Relaxed structures from a DFT study of Bi on In's site in free-standing monolayer InSe

They can include metastable forms and reference structures, such as a clean host or a free molecule. Learned potentials proposed many of the starting structures, and made any amorphous part.

A slab (BiIn71Se72, charge +2), relaxed in r2SCAN+rVV10:
144
Lattice="24.0428 0 0 -12.0214 20.8217 0 0 0 21" pbc="T T F"
Se 4.042 2.332 7.81
Se 19.999 2.333 7.809
Se -0.002 2.496 7.785
Se 12.021 16.151 7.807
Se -9.859 19.571 7.782
Se 9.855 19.57 7.786
Se 8.028 2.312 7.863
Se 12.02 2.31 7.868
Se 16.012 2.312 7.863
Se -2.014 5.803 7.854
Se 2.011 5.802 7.855
Se 6.017 5.795 7.863
Se 10.019 5.784 7.869
Se 14.021 5.784 7.868
Se 18.023 5.796 7.863
Se 12.02 9.25 7.868
Se -4.009 9.26 7.865
Se -0.001 9.258 7.859
Se 4.007 9.259 7.865
Se 8.011 9.254 7.868
Se 16.029 9.253 7.868
Se -6.005 12.718 7.864
Se -2.003 12.723 7.863
Se 2.001 12.723 7.863
Se 6.003 12.717 7.865
Se 10.009 12.71 7.863
Se 14.032 12.709 7.862
Se -8.001 16.175 7.853
Se -4.003 16.189 7.858
Se -0.001 16.191 7.863
Se 4 16.19 7.859
Se 7.998 16.174 7.852
Se -5.99 19.66 7.853
Se -1.999 19.66 7.864
Se 1.994 19.66 7.864
Se 5.985 19.66 7.853
In 12.02 20.818 8.114
In 8.043 0.004 9.143
In 12.019 0.001 9.149
In 15.995 0.003 9.143
In 4.1 0.063 9.118
In 19.936 0.065 9.118
In 2.106 3.516 9.119
In 6.056 3.495 9.134
In 10.031 3.477 9.149
In 14.009 3.478 9.149
In 17.985 3.496 9.134
In 21.933 3.518 9.118
In 8.028 6.947 9.149
In 16.012 6.947 9.149
In -0.001 6.961 9.133
In 4.026 6.962 9.144
In 20.014 6.964 9.144
In -2.005 10.416 9.143
In 2.002 10.416 9.143
In 6.012 10.407 9.15
In 10.017 10.392 9.149
In 14.024 10.392 9.149
In 18.029 10.408 9.15
In 8.001 13.849 9.144
In 12.021 13.826 9.134
In 16.038 13.849 9.143
In -4.002 13.876 9.142
In -0.001 13.879 9.143
In 3.999 13.875 9.143
In 10.026 17.231 9.116
In 14.014 17.235 9.117
In -5.993 17.338 9.132
In -1.998 17.346 9.142
In 1.996 17.346 9.142
In 5.99 17.339 9.132
In 12.02 6.939 9.15
Bi 0.001 0.001 11.673
In 4.078 0.045 11.898
In 8.032 0.005 11.932
In 12.02 0.001 11.937
In 16.008 0.005 11.932
In 19.962 0.046 11.898
In 2.077 3.507 11.9
In 6.045 3.489 11.927
In 10.028 3.476 11.936
In 14.012 3.476 11.936
In 17.997 3.489 11.926
In 21.962 3.507 11.899
In 8.025 6.946 11.936
In 12.02 6.939 11.938
In 16.015 6.946 11.937
In -0.001 6.958 11.915
In 4.022 6.952 11.932
In 20.019 6.952 11.933
In -2.005 10.414 11.929
In 2.003 10.414 11.929
In 6.012 10.408 11.938
In 10.017 10.396 11.936
In 14.023 10.395 11.936
In 18.029 10.408 11.938
In 12.021 13.84 11.926
In -4.004 13.877 11.929
In -0.001 13.879 11.929
In 4.002 13.877 11.929
In 8.01 13.86 11.932
In 16.031 13.86 11.932
In -5.995 17.34 11.914
In -2 17.347 11.929
In 1.998 17.347 11.929
In 5.994 17.341 11.915
In 10.022 17.263 11.896
In 14.019 17.265 11.897
Se -0.002 2.257 13.106
Se -10.067 19.691 13.104
Se 10.066 19.691 13.098
Se 4.015 2.317 13.207
Se 8.015 2.312 13.21
Se 12.02 2.31 13.217
Se 16.026 2.312 13.21
Se 20.025 2.317 13.208
Se -1.994 5.768 13.197
Se 1.992 5.768 13.197
Se 6.011 5.784 13.211
Se 10.017 5.782 13.217
Se 14.023 5.782 13.217
Se 18.03 5.784 13.211
Se -0.001 9.247 13.207
Se -4.003 9.251 13.213
Se 4.001 9.251 13.213
Se 8.012 9.254 13.218
Se 12.02 9.252 13.217
Se 16.029 9.254 13.218
Se -6.011 12.728 13.212
Se -2.005 12.723 13.209
Se 2.003 12.723 13.209
Se 6.009 12.728 13.212
Se 10.017 12.722 13.21
Se 14.024 12.721 13.21
Se -8.023 16.21 13.196
Se -4.013 16.196 13.206
Se -0.001 16.193 13.209
Se 4.011 16.196 13.206
Se 8.02 16.21 13.196
Se 12.02 16.183 13.206
Se -6.029 19.661 13.197
Se -2.008 19.66 13.212
Se 2.006 19.66 13.212
Se 6.027 19.661 13.197

A slab (BiIn71Se72), relaxed in r2SCAN+rVV10:
144
Lattice="24.0428 0 0 -12.0214 20.8217 0 0 0 21" pbc="T T F"
Se 8.009 2.317 7.75
Se 12.024 2.316 7.739
Se 6.011 5.777 7.749
Se 10.02 5.785 7.737
Se 14.027 5.784 7.738
Se -4.003 9.257 7.735
Se 4.007 9.257 7.736
Se 8.018 9.254 7.739
Se 12.023 9.255 7.738
Se 16.029 9.254 7.74
Se -6.006 12.726 7.736
Se -2.001 12.726 7.747
Se 2.006 12.726 7.747
Se 6.011 12.727 7.739
Se 0.003 16.196 7.747
Se -2.001 19.663 7.736
Se 2.006 19.663 7.739
Se 3.998 2.308 7.793
Se 16.037 2.317 7.754
Se 20.047 2.309 7.794
Se -1.998 5.78 7.77
Se 2.001 5.779 7.771
Se 18.034 5.777 7.753
Se 0.002 9.249 7.758
Se 10.025 12.729 7.753
Se 14.021 12.729 7.753
Se -8.014 16.201 7.77
Se -4.011 16.199 7.758
Se 4.015 16.199 7.76
Se 8.018 16.201 7.774
Se 12.023 16.205 7.792
Se -6.017 19.665 7.772
Se 6.019 19.666 7.775
Se 0 2.261 7.897
Se -10.064 19.691 7.895
Se 10.065 19.692 7.891
In 8.025 0.002 9.021
In 12.023 0.001 9.011
In 16.021 0.003 9.025
In 6.014 3.472 9.042
In 10.02 3.473 9.015
In 14.026 3.474 9.018
In 18.032 3.472 9.045
In 0.002 6.943 9.049
In 4.014 6.949 9.02
In 8.018 6.94 9.015
In 12.023 6.941 9.013
In 16.028 6.941 9.018
In -4.011 6.95 9.021
In -6.008 10.412 9.01
In -2.004 10.412 9.022
In 2.009 10.412 9.023
In 6.012 10.412 9.01
In 10.021 10.409 9.017
In 14.025 10.409 9.018
In -8.008 13.873 9.021
In -4.007 13.88 9.023
In 0.002 13.883 9.022
In 4.011 13.88 9.025
In 8.013 13.873 9.025
In 12.023 13.879 9.044
In -6.008 17.351 9.049
In -2 17.355 9.023
In 2.004 17.355 9.025
In 4.02 0 9.074
In 20.028 0.001 9.073
In -2.009 3.485 9.074
In 2.011 3.483 9.074
In -10.008 17.339 9.072
In 10.014 17.342 9.071
In 6.012 17.352 9.051
In 0 -0.002 9.327
In 4.101 0 11.85
In 8.061 0.003 11.804
In 12.024 0.003 11.795
In 15.986 0.004 11.809
In 19.949 0.003 11.85
In 6.018 3.474 11.828
In 10.022 3.477 11.8
In 14.023 3.477 11.802
In 18.026 3.476 11.832
In -2.051 3.558 11.849
In 2.051 3.555 11.85
In 8.022 6.941 11.8
In 12.023 6.941 11.798
In 16.023 6.942 11.802
In -4.031 6.983 11.804
In 0.002 6.96 11.836
In 4.033 6.98 11.803
In -6.01 10.411 11.794
In -2.006 10.419 11.808
In 2.01 10.419 11.808
In 6.014 10.411 11.794
In 10.023 10.405 11.802
In 14.024 10.405 11.802
In -7.99 13.84 11.805
In 7.996 13.842 11.808
In -4.002 13.875 11.808
In 0.003 13.883 11.806
In 4.006 13.876 11.81
In 12.023 13.871 11.831
In -9.967 17.267 11.847
In -5.994 17.343 11.836
In 5.999 17.344 11.837
In 9.977 17.272 11.848
In -1.994 17.353 11.808
In 1.999 17.353 11.81
Bi 0 0.002 12.416
Se 4.018 2.32 13.124
Se 8.03 2.316 13.085
Se 12.022 2.315 13.073
Se 16.015 2.317 13.089
Se 20.028 2.322 13.126
Se 6.02 5.797 13.085
Se 10.024 5.787 13.078
Se 14.022 5.788 13.08
Se 18.026 5.798 13.087
Se -2.04 5.87 13.114
Se 2.043 5.868 13.113
Se 12.023 9.249 13.08
Se -4.015 9.281 13.09
Se 0.002 9.281 13.09
Se 4.019 9.279 13.089
Se 8.016 9.254 13.073
Se 16.03 9.255 13.074
Se -5.992 12.704 13.09
Se -1.997 12.728 13.084
Se 2.002 12.728 13.085
Se 5.997 12.704 13.091
Se 10.014 12.71 13.089
Se 14.034 12.711 13.087
Se -7.96 16.12 13.113
Se 7.969 16.124 13.113
Se -3.984 16.183 13.09
Se 0.002 16.192 13.085
Se 3.99 16.184 13.093
Se 12.025 16.182 13.125
Se -5.921 19.658 13.113
Se -1.976 19.663 13.089
Se 1.979 19.663 13.091
Se 5.928 19.66 13.114
Se -0.001 2.694 13.255
Se -9.693 19.474 13.255
Se 9.697 19.477 13.265

A slab (BiIn71Se72, charge +1, net moment 1 μB), relaxed in r2SCAN+rVV10:
144
Lattice="24.0428 0 0 -12.0214 20.8217 0 0 0 21" pbc="T T F"
Se 4.018 2.32 7.825
Se 8.02 2.315 7.833
Se 12.022 2.314 7.835
Se 16.023 2.316 7.832
Se 20.025 2.32 7.824
Se 0 2.393 7.785
Se -2.008 5.801 7.832
Se 2.009 5.8 7.833
Se 6.015 5.789 7.833
Se 10.02 5.786 7.834
Se 14.024 5.786 7.834
Se 18.029 5.789 7.833
Se -4.007 9.261 7.832
Se 0 9.261 7.833
Se 4.008 9.26 7.831
Se 8.015 9.255 7.835
Se 12.022 9.253 7.835
Se 16.029 9.255 7.836
Se -6.006 12.721 7.832
Se -2.002 12.726 7.835
Se 2.003 12.726 7.834
Se 6.006 12.721 7.831
Se 10.017 12.72 7.833
Se 14.027 12.72 7.833
Se -8.002 16.181 7.832
Se -4.001 16.192 7.833
Se 0 16.194 7.834
Se 4.002 16.192 7.831
Se 8.002 16.181 7.829
Se 12.022 16.183 7.824
Se -9.948 19.624 7.785
Se 9.943 19.622 7.781
Se -5.993 19.661 7.833
Se -1.998 19.663 7.831
Se 1.998 19.663 7.831
Se 5.993 19.662 7.829
In 12.017 20.818 8.812
In 4.043 0.013 9.09
In 8.035 0.005 9.109
In 12.022 0.002 9.111
In 16.009 0.004 9.108
In 19.998 0.012 9.088
In 2.031 3.495 9.091
In 6.031 3.482 9.109
In 10.025 3.476 9.112
In 14.019 3.476 9.112
In 18.013 3.482 9.108
In 22.012 3.495 9.089
In 8.023 6.944 9.112
In 12.022 6.941 9.113
In 16.022 6.944 9.113
In 0 6.956 9.108
In 4.021 6.956 9.109
In 20.023 6.956 9.11
In -6.012 10.411 9.112
In -2.005 10.416 9.112
In 2.006 10.416 9.112
In 6.013 10.41 9.112
In 10.02 10.404 9.112
In 14.025 10.404 9.113
In -4.004 13.878 9.112
In 0 13.882 9.112
In 4.005 13.878 9.111
In 8.008 13.863 9.108
In 12.022 13.859 9.108
In 16.035 13.862 9.11
In -5.997 17.344 9.108
In 5.998 17.344 9.104
In 10.01 17.313 9.088
In 14.034 17.314 9.089
In -1.999 17.351 9.111
In 2 17.351 9.111
In 4.08 0.022 11.874
In 8.042 0.006 11.895
In 12.023 0.003 11.897
In 16.003 0.007 11.894
In 19.965 0.023 11.871
In 2.058 3.524 11.874
In 6.034 3.484 11.896
In 10.025 3.477 11.898
In 14.019 3.477 11.898
In 18.011 3.485 11.895
In 21.987 3.523 11.873
In 8.023 6.944 11.898
In 12.022 6.942 11.899
In 16.022 6.944 11.899
In 0.001 6.959 11.892
In 4.026 6.962 11.895
In 20.019 6.962 11.895
In -6.011 10.411 11.898
In -2.004 10.416 11.898
In 2.006 10.416 11.897
In 6.013 10.411 11.898
In 10.02 10.403 11.898
In 14.025 10.403 11.899
In -4.003 13.878 11.897
In 0.001 13.882 11.897
In 4.004 13.878 11.896
In 8.007 13.857 11.894
In 12.023 13.856 11.895
In 16.038 13.857 11.895
In -5.994 17.343 11.892
In 5.994 17.342 11.888
In 10.002 17.28 11.871
In 14.044 17.281 11.872
In -1.998 17.351 11.897
In 1.999 17.351 11.896
Bi 0.004 0.004 11.993
Se 4.011 2.316 13.166
Se 8.019 2.315 13.176
Se 12.022 2.314 13.176
Se 16.025 2.315 13.175
Se 20.034 2.316 13.166
Se 0.002 2.449 13.219
Se -2.009 5.801 13.17
Se 2.01 5.802 13.171
Se 6.014 5.788 13.176
Se 10.02 5.786 13.178
Se 14.025 5.785 13.178
Se 18.031 5.788 13.176
Se -4.007 9.261 13.179
Se 0.001 9.259 13.175
Se 4.009 9.262 13.179
Se 8.014 9.255 13.176
Se 12.022 9.254 13.178
Se 16.03 9.255 13.176
Se -6.005 12.721 13.179
Se -2.002 12.726 13.176
Se 2.003 12.726 13.176
Se 6.007 12.722 13.178
Se 10.017 12.721 13.175
Se 14.027 12.722 13.176
Se -8.002 16.182 13.17
Se -4.003 16.193 13.175
Se 0.001 16.194 13.176
Se 4.005 16.194 13.174
Se 8.004 16.183 13.167
Se 12.023 16.193 13.166
Se -9.901 19.6 13.217
Se 9.907 19.602 13.212
Se -5.992 19.662 13.17
Se -1.996 19.663 13.179
Se 1.999 19.663 13.178
Se 5.995 19.662 13.167

A slab (BiIn71Se72, charge -1, net moment 1 μB), relaxed in r2SCAN+rVV10:
144
Lattice="24.0428 0 0 -12.0214 20.8217 0 0 0 21" pbc="T T F"
Se 0.009 2.31 7.743
Se 3.999 2.3 7.749
Se 8.019 2.311 7.691
Se 12.039 2.309 7.699
Se 16.062 2.31 7.733
Se 2.003 5.783 7.726
Se 6.018 5.772 7.68
Se 10.032 5.775 7.679
Se 14.043 5.771 7.698
Se 18.051 5.754 7.732
Se -4.002 9.243 7.703
Se -0.003 9.244 7.711
Se 8.022 9.247 7.67
Se 12.034 9.243 7.678
Se 16.04 9.238 7.698
Se 4.004 9.259 7.665
Se -6.011 12.722 7.693
Se -2.008 12.722 7.7
Se 1.999 12.725 7.694
Se 6.003 12.722 7.664
Se 10.03 12.721 7.677
Se 14.028 12.719 7.688
Se -8.028 16.201 7.731
Se -4.016 16.198 7.704
Se -0.002 16.197 7.701
Se 4.012 16.2 7.71
Se 8.012 16.193 7.723
Se 12.028 16.206 7.746
Se -10.002 19.654 7.68
Se -6.025 19.672 7.733
Se -2.004 19.664 7.695
Se 2.013 19.664 7.704
Se 10.022 19.656 7.74
Se 20.08 2.287 7.827
Se -1.995 5.756 7.76
Se 6.036 19.669 7.759
In 8.022 6.932 8.947
In 6.012 10.408 8.937
In 10.027 10.406 8.946
In 8.013 0.001 8.978
In 1.992 3.466 9.016
In 6.014 3.464 8.978
In 10.024 3.463 8.962
In 14.044 3.461 8.982
In 18.06 3.452 9.044
In -3.997 6.935 9.001
In 0.003 6.935 9.013
In 4.022 6.949 8.953
In 12.034 6.932 8.958
In 16.045 6.926 8.982
In -6.004 10.41 8.97
In -2.005 10.408 8.98
In 2.008 10.406 8.965
In 14.033 10.406 8.96
In -4.014 13.884 8.974
In -0.004 13.881 8.97
In 4.012 13.877 8.964
In 8.013 13.862 8.951
In 12.027 13.879 8.975
In 16.026 13.879 8.976
In 6.015 17.349 9.012
In -10.018 17.393 9.03
In -6.019 17.354 8.998
In -2.011 17.353 8.975
In 2.004 17.352 8.98
In 10.015 17.361 9.013
In -8.053 20.798 9.032
In 0.002 20.814 8.972
In 4.015 20.813 9.002
In -1.945 3.446 9.092
In -11.985 20.797 9.104
In 8.063 20.781 9.089
In 10.024 3.466 11.746
In 8.028 6.934 11.731
In 12.033 6.932 11.742
In 4.048 6.992 11.732
In 6.015 10.407 11.72
In 10.029 10.4 11.729
In 14.031 10.405 11.744
In 7.989 13.818 11.73
In 4.005 13.872 11.75
In 8.01 0 11.76
In 6.021 3.467 11.76
In 14.038 3.463 11.766
In 18.06 3.453 11.828
In 2.049 3.552 11.801
In 16.04 6.93 11.766
In -4.013 6.969 11.782
In 0.002 6.953 11.8
In -6.013 10.423 11.753
In -2.009 10.419 11.765
In 2.009 10.415 11.751
In -4.017 13.888 11.759
In -0.008 13.884 11.754
In 12.028 13.871 11.757
In 16.025 13.882 11.757
In 1.992 17.349 11.765
In 5.999 17.341 11.798
In 9.969 17.269 11.797
In -10.027 17.429 11.823
In -6.027 17.359 11.783
In -2.016 17.354 11.76
In -8.088 20.788 11.825
In -0.013 20.815 11.755
In 3.978 20.81 11.783
In -1.949 3.477 11.878
In 8.033 20.769 11.876
Bi 23.633 0.236 12.064
Se 4.034 2.326 13.046
Se 8.032 2.319 13.033
Se 12.023 2.311 13.027
Se 6.03 5.798 13.015
Se 10.028 5.783 13.016
Se 14.026 5.782 13.034
Se 2.074 5.893 13.043
Se 8.02 9.25 12.997
Se 12.026 9.244 13.015
Se -4.019 9.288 13.048
Se 0.004 9.289 13.041
Se 4.028 9.287 13.026
Se 16.03 9.252 13.026
Se -6.014 12.725 13.035
Se -2.01 12.736 13.033
Se 1.997 12.727 13.023
Se 5.992 12.688 13.025
Se 10.015 12.699 13.013
Se 14.028 12.704 13.031
Se 7.955 16.078 13.041
Se -8.016 16.17 13.038
Se -4.009 16.194 13.04
Se -0.014 16.192 13.033
Se 3.978 16.172 13.041
Se 12.022 16.162 13.043
Se -5.992 19.675 13.039
Se -2.007 19.664 13.037
Se 1.967 19.656 13.049
Se 16.02 2.306 13.064
Se 20.052 2.301 13.117
Se 18.033 5.793 13.064
Se -2.029 5.868 13.083
Se 5.925 19.642 13.082
Se -9.909 19.6 13.232
Se 0.112 2.756 13.336
Se 9.693 19.346 13.33

A slab (BiIn71Se72, charge -1, net moment 1 μB), relaxed in r2SCAN+rVV10:
144
Lattice="24.0428 0 0 -12.0214 20.8217 0 0 0 21" pbc="T T F"
Se -0.008 2.313 7.737
Se 7.982 2.311 7.727
Se 12.005 2.311 7.695
Se 16.025 2.313 7.688
Se 20.044 2.3 7.748
Se -2.003 5.784 7.725
Se 5.993 5.756 7.729
Se 10.001 5.774 7.695
Se 14.011 5.778 7.678
Se 18.025 5.775 7.679
Se 0.004 9.244 7.71
Se 4.004 9.244 7.702
Se 8.004 9.241 7.697
Se 12.01 9.245 7.679
Se 16.021 9.25 7.671
Se -4.004 9.26 7.665
Se -6.003 12.723 7.664
Se -1.998 12.725 7.692
Se 2.01 12.722 7.699
Se 6.013 12.724 7.694
Se 10.017 12.721 7.69
Se 14.014 12.723 7.679
Se -8.013 16.194 7.723
Se -4.01 16.199 7.706
Se 0.004 16.197 7.698
Se 4.018 16.199 7.703
Se 8.031 16.203 7.736
Se 12.016 16.209 7.75
Se -10.023 19.656 7.74
Se -2.011 19.664 7.698
Se 2.006 19.664 7.692
Se 6.025 19.672 7.732
Se 10.001 19.654 7.678
Se 3.963 2.287 7.823
Se 1.996 5.757 7.759
Se -6.035 19.67 7.754
In 16.022 6.934 8.947
In -6.011 10.41 8.937
In 14.016 10.408 8.947
In 16.03 0.002 8.976
In -1.99 3.465 9.013
In 5.984 3.453 9.038
In 10 3.462 8.977
In 14.019 3.465 8.959
In 18.029 3.466 8.976
In -0.002 6.936 9.012
In 3.998 6.935 9
In 7.999 6.928 8.979
In 12.01 6.934 8.957
In 20.021 6.95 8.953
In -2.007 10.407 8.964
In 2.006 10.408 8.979
In 6.006 10.411 8.97
In 10.011 10.409 8.961
In -4.01 13.878 8.962
In 0.005 13.882 8.968
In 4.015 13.884 8.973
In 8.019 13.88 8.979
In 12.017 13.881 8.978
In 16.03 13.864 8.951
In -6.013 17.35 9.007
In -10.013 17.363 9.016
In -2.003 17.352 8.975
In 2.012 17.354 8.972
In 6.02 17.355 8.999
In 10.02 17.397 9.034
In -4.014 20.814 8.995
In -0.001 20.815 8.967
In 8.053 20.798 9.031
In 1.946 3.445 9.087
In -8.062 20.781 9.086
In 11.982 20.801 9.1
In 14.019 3.468 11.743
In 12.011 6.934 11.741
In 16.016 6.936 11.73
In 19.996 6.992 11.733
In -2.007 10.414 11.75
In 10.013 10.407 11.745
In 14.014 10.402 11.731
In 18.03 10.408 11.721
In 16.055 13.821 11.73
In -4.003 13.873 11.748
In 16.032 0.001 11.758
In 5.986 3.454 11.823
In 10.006 3.465 11.762
In 18.02 3.469 11.758
In -2.05 3.551 11.797
In 8.003 6.931 11.763
In 0 6.952 11.799
In 4.012 6.968 11.781
In 2.01 10.419 11.764
In 6.013 10.423 11.753
In 0.009 13.884 11.752
In 4.018 13.888 11.759
In 8.019 13.883 11.76
In 12.016 13.874 11.76
In -9.967 17.275 11.801
In -5.997 17.341 11.794
In -1.99 17.349 11.761
In 2.018 17.354 11.758
In 6.029 17.36 11.784
In 10.029 17.433 11.827
In -3.976 20.811 11.777
In 0.014 20.816 11.75
In 8.085 20.788 11.824
In 1.951 3.474 11.873
In -8.03 20.768 11.873
Bi 0.414 0.233 12.058
Se 12.02 2.311 13.023
Se 16.01 2.32 13.031
Se 20.007 2.328 13.042
Se 10.017 5.782 13.031
Se 14.015 5.784 13.014
Se 18.013 5.799 13.015
Se -2.072 5.89 13.042
Se 12.017 9.245 13.015
Se -4.026 9.288 13.026
Se -0.002 9.288 13.04
Se 4.02 9.287 13.047
Se 8.013 9.252 13.025
Se 16.024 9.251 12.998
Se -5.99 12.69 13.024
Se -1.995 12.727 13.022
Se 2.011 12.735 13.031
Se 6.014 12.725 13.035
Se 10.016 12.705 13.033
Se 14.03 12.701 13.014
Se -7.952 16.08 13.04
Se -3.976 16.173 13.038
Se 0.015 16.192 13.03
Se 4.01 16.194 13.039
Se 8.017 16.172 13.04
Se 12.024 16.165 13.046
Se -1.965 19.656 13.044
Se 2.007 19.665 13.034
Se 5.991 19.676 13.039
Se 3.994 2.302 13.112
Se 8.025 2.306 13.059
Se 6.011 5.793 13.061
Se 2.029 5.863 13.081
Se -5.92 19.643 13.077
Se 9.907 19.604 13.234
Se -0.112 2.746 13.329
Se -9.687 19.351 13.336

A slab (BiIn71Se72, charge -2), relaxed in r2SCAN+rVV10:
144
Lattice="24.0428 0 0 -12.0214 20.8217 0 0 0 21" pbc="T T F"
Se 8.009 2.31 7.614
Se 12.027 2.31 7.605
Se 16.051 2.313 7.639
Se 0.006 2.359 7.624
Se -2 5.814 7.597
Se 6.02 5.769 7.598
Se 10.029 5.783 7.592
Se 14.035 5.782 7.599
Se 18.044 5.763 7.629
Se -4.012 9.261 7.606
Se 0.002 9.253 7.617
Se 4.009 9.268 7.579
Se 8.025 9.26 7.593
Se 12.032 9.26 7.599
Se 16.033 9.256 7.612
Se -6.02 12.74 7.625
Se -2.014 12.732 7.621
Se 2.002 12.729 7.616
Se 6.012 12.737 7.594
Se 10.038 12.745 7.622
Se 14.022 12.742 7.631
Se -0.01 16.201 7.628
Se 4.014 16.205 7.637
Se -2.019 19.663 7.621
Se 2.004 19.664 7.619
Se 3.987 2.28 7.741
Se 20.074 2.296 7.722
Se 2.009 5.773 7.662
Se -8.055 16.232 7.737
Se -4.034 16.209 7.651
Se 8.024 16.211 7.67
Se 12.047 16.242 7.739
Se -10.021 19.676 7.687
Se -6.058 19.683 7.729
Se 6.029 19.676 7.679
Se 10.003 19.671 7.675
In 8.007 0.009 8.92
In 6.01 3.466 8.918
In 10.015 3.466 8.873
In 14.037 3.467 8.882
In 18.066 3.457 8.942
In -3.989 6.939 8.901
In -0.013 6.933 8.922
In 8.017 6.937 8.863
In 12.032 6.941 8.867
In 16.046 6.933 8.881
In 4.022 6.952 8.869
In -6.003 10.418 8.888
In -2.006 10.405 8.887
In 2.005 10.403 8.883
In 6.01 10.417 8.858
In 10.028 10.422 8.873
In 14.033 10.422 8.885
In -8.02 13.889 8.931
In -4.017 13.888 8.908
In -0.006 13.881 8.892
In 4.011 13.883 8.89
In 8.016 13.882 8.893
In 12.031 13.904 8.936
In -2.018 17.356 8.908
In 2.001 17.356 8.901
In 6.015 17.367 8.943
In -0.006 20.817 8.884
In 4.011 20.819 8.916
In -1.952 3.524 9
In 1.959 3.459 8.983
In -6.023 17.363 8.984
In 10.016 17.399 8.977
In 8.053 20.816 9.027
In -0.016 0.064 9.05
In -10.028 17.444 9.078
In -8.085 20.798 9.074
In 8.026 6.939 11.646
In 4.051 6.995 11.644
In 6.013 10.416 11.641
In 8.029 0.001 11.699
In 6.03 3.463 11.697
In 10.022 3.469 11.657
In 14.025 3.468 11.664
In 18.041 3.46 11.728
In -3.956 6.891 11.687
In -0.043 6.872 11.712
In 12.033 6.941 11.65
In 16.043 6.935 11.663
In -5.989 10.392 11.671
In -2.004 10.389 11.673
In 1.996 10.384 11.668
In 10.031 10.415 11.656
In 14.034 10.415 11.669
In 7.993 13.84 11.672
In -7.997 13.863 11.708
In -4.009 13.874 11.695
In -0.007 13.869 11.675
In 4 13.865 11.675
In 12.037 13.897 11.718
In -2.013 17.348 11.695
In 1.993 17.347 11.686
In 5.995 17.353 11.73
In -0.01 20.815 11.667
In 3.975 20.811 11.698
In 22.152 3.074 11.76
In 2.034 3.52 11.779
In 9.979 17.311 11.76
In -6.018 17.356 11.768
In 8.022 20.809 11.814
In -10.004 17.493 11.882
In -8.117 20.753 11.879
Bi 23.564 0.348 11.974
Se 12.019 2.314 12.935
Se -2.026 5.694 12.925
Se 6.037 5.808 12.936
Se 10.032 5.79 12.925
Se 14.025 5.787 12.933
Se 2.084 5.908 12.946
Se -4.002 9.234 12.944
Se -0.005 9.24 12.94
Se 12.026 9.246 12.933
Se 16.032 9.249 12.937
Se 4.033 9.292 12.944
Se 8.021 9.256 12.914
Se -2 12.707 12.95
Se 1.993 12.705 12.939
Se 4.068 2.341 13.004
Se 8.053 2.326 12.967
Se 15.991 2.313 12.964
Se 18.024 5.801 12.957
Se -5.991 12.686 12.969
Se 5.993 12.694 12.952
Se 10.014 12.705 12.952
Se 14.031 12.699 12.977
Se -7.986 16.125 13.007
Se 7.951 16.097 12.98
Se -3.983 16.171 12.989
Se -0.007 16.178 12.955
Se 3.972 16.163 12.963
Se 12.011 16.173 13.017
Se 5.897 19.64 13.013
Se -5.933 19.674 13.006
Se -1.983 19.66 12.967
Se 1.962 19.655 12.964
Se 19.95 2.309 13.088
Se 9.678 19.394 13.263
Se 0.202 2.798 13.421
Se -9.746 19.519 13.414
